Relaxed structures: Fm-3m NaI(100) on P42/mnm GeO2(100)

2 cells of NaI(100) on 3 of GeO2(100), with [011] along [010]; the film is strained by −2.5% and −4.4% in the plane and +1.8% along its normal. The learned potential PET-MAD placed the film on the substrate, for up to three pairs of terminations. DFT then relaxed up to 6 Å on each side of the interface, with the rest of the substrate held and the rest of the film rigid, and the same atoms of each slab alone.

The interface (24 Ge, 12 I, 12 Na and 48 O atoms), relaxed in r2SCAN+rVV10:
96
Lattice="0 4.3996 0 -8.6258 0 0 0 0 50.4" pbc="T T F"
O -5.751 1.603 7.143
O -2.876 1.603 7.143
O -0.001 1.603 7.143
Ge -7.189 2.125 8.115
Ge -4.314 2.125 8.115
Ge -1.438 2.125 8.115
O -5.75 3.203 8.886
O -2.875 3.203 8.886
O 0 3.203 8.886
O -7.188 0.923 9.5
O -4.313 0.923 9.5
O -1.438 0.923 9.5
Ge -5.75 0.002 10.314
Ge -2.875 0.002 10.314
Ge 0 0.002 10.314
O -7.188 3.545 11.158
O -4.312 3.545 11.158
O -1.437 3.545 11.158
O -5.751 1.345 11.665
O -2.875 1.345 11.665
O 0 1.345 11.665
Ge -7.188 2.2 12.517
Ge -4.313 2.2 12.517
Ge -1.438 2.2 12.517
O -5.751 3.055 13.372
O -2.875 3.055 13.372
O 0 3.055 13.372
O -7.188 0.856 13.861
O -4.313 0.856 13.861
O -1.438 0.856 13.861
Ge -5.751 0 14.716
Ge -2.875 0 14.716
Ge 0 0 14.716
O -7.188 3.544 15.572
O -4.313 3.544 15.572
O -1.438 3.544 15.572
O -5.751 1.344 16.061
O -2.875 1.344 16.061
O 0 1.344 16.061
Ge -7.188 2.2 16.916
Ge -4.313 2.2 16.916
Ge -1.438 2.2 16.916
O -5.751 3.055 17.772
O -2.875 3.055 17.772
O 0 3.055 17.772
O -7.188 0.856 18.26
O -4.313 0.856 18.26
O -1.438 0.856 18.26
Ge -5.751 0 19.116
Ge -2.875 0 19.116
Ge 0 0 19.116
O -7.193 3.539 19.959
O -4.308 3.539 19.958
O -1.437 3.542 19.968
O -5.751 1.332 20.472
O -2.868 1.341 20.482
O -0.006 1.341 20.483
Ge -7.195 2.204 21.309
Ge -4.306 2.203 21.308
Ge -1.437 2.206 21.34
O -5.75 3.124 22.085
O -2.873 3.126 22.146
O -0.002 3.127 22.147
O -7.187 1.006 22.74
O -4.311 1.006 22.739
O -1.436 0.994 22.779
Ge -5.748 4.336 23.44
Ge -8.615 4.327 23.549
Ge -2.882 4.326 23.546
O -7.139 3.736 24.429
O -4.357 3.735 24.427
O -1.437 3.762 24.508
Na -5.766 3.652 26.74
I -7.96 1.483 26.876
I -3.573 1.483 26.884
Na -1.453 3.671 26.935
Na -7.922 1.493 30.136
Na -3.617 1.493 30.137
I -5.77 3.691 30.099
I -1.456 3.692 30.163
I -7.927 1.495 33.384
I -3.614 1.495 33.384
Na -5.771 3.695 33.384
Na -1.458 3.695 33.384
Na -7.927 1.495 36.631
Na -3.614 1.495 36.631
I -5.771 3.695 36.631
I -1.458 3.695 36.631
I -7.925 1.494 39.826
I -3.612 1.494 39.826
Na -5.766 3.695 39.904
Na -1.454 3.695 39.904
Na -7.917 1.496 42.948
Na -3.604 1.496 42.948
I -5.762 3.695 43.168
I -1.449 3.695 43.168

The strained slab of Fm-3m NaI(100) alone (12 I and 12 Na atoms), relaxed in r2SCAN+rVV10:
24
Lattice="0 4.3996 0 -8.6258 0 0 0 0 30.24" pbc="T T F"
I -7.928 1.519 6.96
I -3.61 1.519 6.962
Na -5.769 3.719 7.16
Na -1.455 3.717 7.183
Na -7.926 1.52 10.208
Na -3.62 1.52 10.209
I -5.774 3.72 10.293
I -1.461 3.72 10.304
I -7.932 1.521 13.496
I -3.619 1.521 13.496
Na -5.776 3.721 13.496
Na -1.463 3.721 13.496
Na -7.932 1.521 16.742
Na -3.619 1.521 16.742
I -5.776 3.721 16.742
I -1.463 3.721 16.742
I -7.93 1.52 19.937
I -3.617 1.52 19.937
Na -5.771 3.721 20.016
Na -1.458 3.721 20.016
Na -7.922 1.522 23.06
Na -3.609 1.522 23.06
I -5.766 3.721 23.28
I -1.454 3.721 23.28
